Relaxed surfaces of CsCaCl3 (Pm-3m)

Miller indices refer to the conventional cell with roughly a = 5.4 Å. A slab's termination, or an adsorbate's site, needn't be the most stable one. Unless it was free, the lattice is the bulk crystal's, which may come from another functional.

A (100) slab (3 Ca, 9 Cl and 3 Cs atoms), relaxed in r2SCAN+rVV10 with the first 5 atoms held:
15
Lattice="5.3666 0 0 0 5.3666 0 0 0 29.7965" pbc="T T F"
Cs 0 0 13.557
Cl 2.683 2.683 13.557
Cl 2.683 0 16.24
Cl 0 2.683 16.24
Ca 2.683 2.683 16.24
Cl 2.683 2.683 8.166
Cs 0 0 8.51
Ca 2.683 2.683 10.833
Cl 2.683 0 10.931
Cl 0 2.683 10.931
Cl 2.683 2.683 18.93
Cs 0 0 18.993
Cl 2.683 0 21.641
Cl 0 2.683 21.641
Ca 2.683 2.683 21.561

A (100) slab (6 Ca, 18 Cl and 6 Cs atoms), relaxed in r2SCAN+rVV10:
30
Lattice="5.3666 0 0 0 10.7332 0 0 0 32.4798" pbc="T T F"
Cl 2.683 8.298 8.126
Cs 0 10.295 8.432
Cl 0 2.591 10.488
Cl 2.683 0.06 10.748
Ca 2.683 7.992 10.743
Ca 2.683 2.714 10.983
Cl 0 8.128 11.07
Cl 2.683 5.332 11.177
Cl 2.683 8.233 13.524
Cl 2.683 2.504 13.586
Cs 0 5.493 13.573
Cs 0 10.691 13.585
Cl 2.683 5.396 16.077
Cl 0 2.719 16.219
Ca 2.683 8.084 16.19
Ca 2.683 2.718 16.29
Cl 0 8.086 16.261
Cl 2.683 0.029 16.402
Cs 0 0.126 18.907
Cs 0 5.324 18.895
Cl 2.683 7.87 18.894
Cl 2.683 2.867 18.956
Cl 2.683 10.699 21.303
Cl 0 2.761 21.41
Ca 2.683 8.081 21.497
Ca 2.683 2.625 21.736
Cl 2.683 5.426 21.732
Cl 0 7.958 21.992
Cs 0 4.928 24.048
Cl 2.683 2.931 24.354

A (110) slab (4 Ca, 12 Cl and 4 Cs atoms), relaxed in r2SCAN+rVV10 with the first 8 atoms held:
20
Lattice="5.3666 0 0 0 7.5895 0 0 0 31.559" pbc="T T F"
Cs 0 0 13.882
Cl 0 3.795 13.882
Ca 2.683 3.795 13.882
Cl 2.683 1.897 15.78
Cl 2.683 5.692 15.78
Cl 0 0 17.677
Ca 2.683 0 17.677
Cs 0 3.795 17.677
Cl 2.683 2.222 8.581
Cl 0 7.294 10.023
Ca 2.683 0.113 10.068
Cs 0 3.579 10.224
Cl 2.683 5.527 11.786
Cl 2.683 1.674 12.21
Cl 2.683 5.469 19.349
Cl 2.683 1.732 19.773
Cs 0 7.374 21.335
Cl 0 3.499 21.536
Ca 2.683 3.908 21.491
Cl 2.683 6.017 22.978

A (210) slab (6 Ca, 18 Cl and 6 Cs atoms), relaxed in r2SCAN+rVV10 with the first 15 atoms held:
30
Lattice="5.3666 0 0 0 12.0001 0 0 0 31.9801" pbc="T T F"
Cl 2.683 0 12.99
Cl 0 6 12.99
Ca 2.683 6 12.99
Cl 2.683 3.6 14.19
Cs 0 9.6 14.19
Cl 0 1.2 15.39
Ca 2.683 1.2 15.39
Cl 2.683 7.2 15.39
Cs 0 4.8 16.59
Cl 2.683 10.8 16.59
Cl 2.683 2.4 17.79
Cl 0 8.4 17.79
Ca 2.683 8.4 17.79
Cs 0 0 18.99
Cl 2.683 6 18.99
Cl 2.683 9.157 8.467
Cs 0 7.248 9.595
Ca 2.683 10.679 10.545
Cl 2.683 4.772 10.614
Cl 0 11.211 10.571
Cs 0 2.574 11.992
Cl 2.683 8.501 12.022
Cl 2.683 9.796 20.045
Ca 2.683 3.546 20.167
Cl 0 3.875 20.344
Cs 0 7.511 21.328
Cl 2.683 1.216 21.377
Ca 2.683 10.708 22.544
Cl 0 10.91 22.542
Cl 2.683 8.22 23.317

A (310) slab (14 Ca, 42 Cl and 14 Cs atoms), relaxed in r2SCAN+rVV10 with the first 26 atoms held:
70
Lattice="10.7332 0 0 0 16.9707 0 0 0 28.2595" pbc="T T F"
Cs 0 1.697 12.433
Cs 5.367 1.697 12.433
Cl 0 10.182 12.433
Ca 2.683 10.182 12.433
Cl 5.367 10.182 12.433
Ca 8.05 10.182 12.433
Cl 2.683 7.637 13.281
Cl 8.05 7.637 13.281
Cl 2.683 16.122 13.281
Cl 8.05 16.122 13.281
Cl 0 5.091 14.13
Ca 2.683 5.091 14.13
Cl 5.367 5.091 14.13
Ca 8.05 5.091 14.13
Cs 0 13.577 14.13
Cs 5.367 13.577 14.13
Cl 2.683 2.546 14.978
Cl 8.05 2.546 14.978
Cl 2.683 11.031 14.978
Cl 8.05 11.031 14.978
Cl 0 0 15.827
Ca 2.683 0 15.827
Cl 5.367 0 15.827
Ca 8.05 0 15.827
Cs 0 8.485 15.827
Cs 5.367 8.485 15.827
Cl 2.683 13.905 8.318
Cl 2.683 6.036 8.402
Cl 5.467 3.603 8.827
Cl 10.633 3.603 8.827
Ca 8.05 3.264 9.148
Ca 2.683 3.552 9.054
Cs 0.2 11.802 9.359
Cs 5.167 11.802 9.359
Cl 8.05 0.817 9.91
Cl 2.683 0.985 9.934
Cl 8.05 9.309 9.878
Cl 2.683 9.467 9.889
Ca 2.683 15.295 10.556
Cs 0.171 6.948 10.701
Cs 5.196 6.948 10.701
Cl 5.409 15.182 10.736
Cl 10.691 15.182 10.736
Ca 8.05 15.302 10.834
Cl 8.05 12.709 11.389
Cl 8.05 4.377 11.494
Cl 2.683 4.207 11.619
Cl 2.683 12.811 11.81
Cl 8.05 14.342 16.45
Cl 8.05 5.976 16.64
Cl 2.683 5.806 16.766
Cl 2.683 14.444 16.871
Ca 2.683 11.851 17.426
Cl 0.042 11.971 17.523
Cl 5.324 11.971 17.523
Cs 5.538 3.235 17.559
Cs 10.562 3.235 17.559
Ca 8.05 11.858 17.704
Cl 8.05 9.198 18.326
Cl 2.683 9.366 18.35
Cl 8.05 0.715 18.371
Cl 2.683 0.874 18.382
Cs 5.566 15.351 18.901
Cs 10.534 15.351 18.901
Ca 2.683 6.918 19.111
Ca 8.05 6.63 19.206
Cl 0.1 6.58 19.433
Cl 5.267 6.58 19.433
Cl 8.05 4.146 19.858
Cl 8.05 13.248 19.941
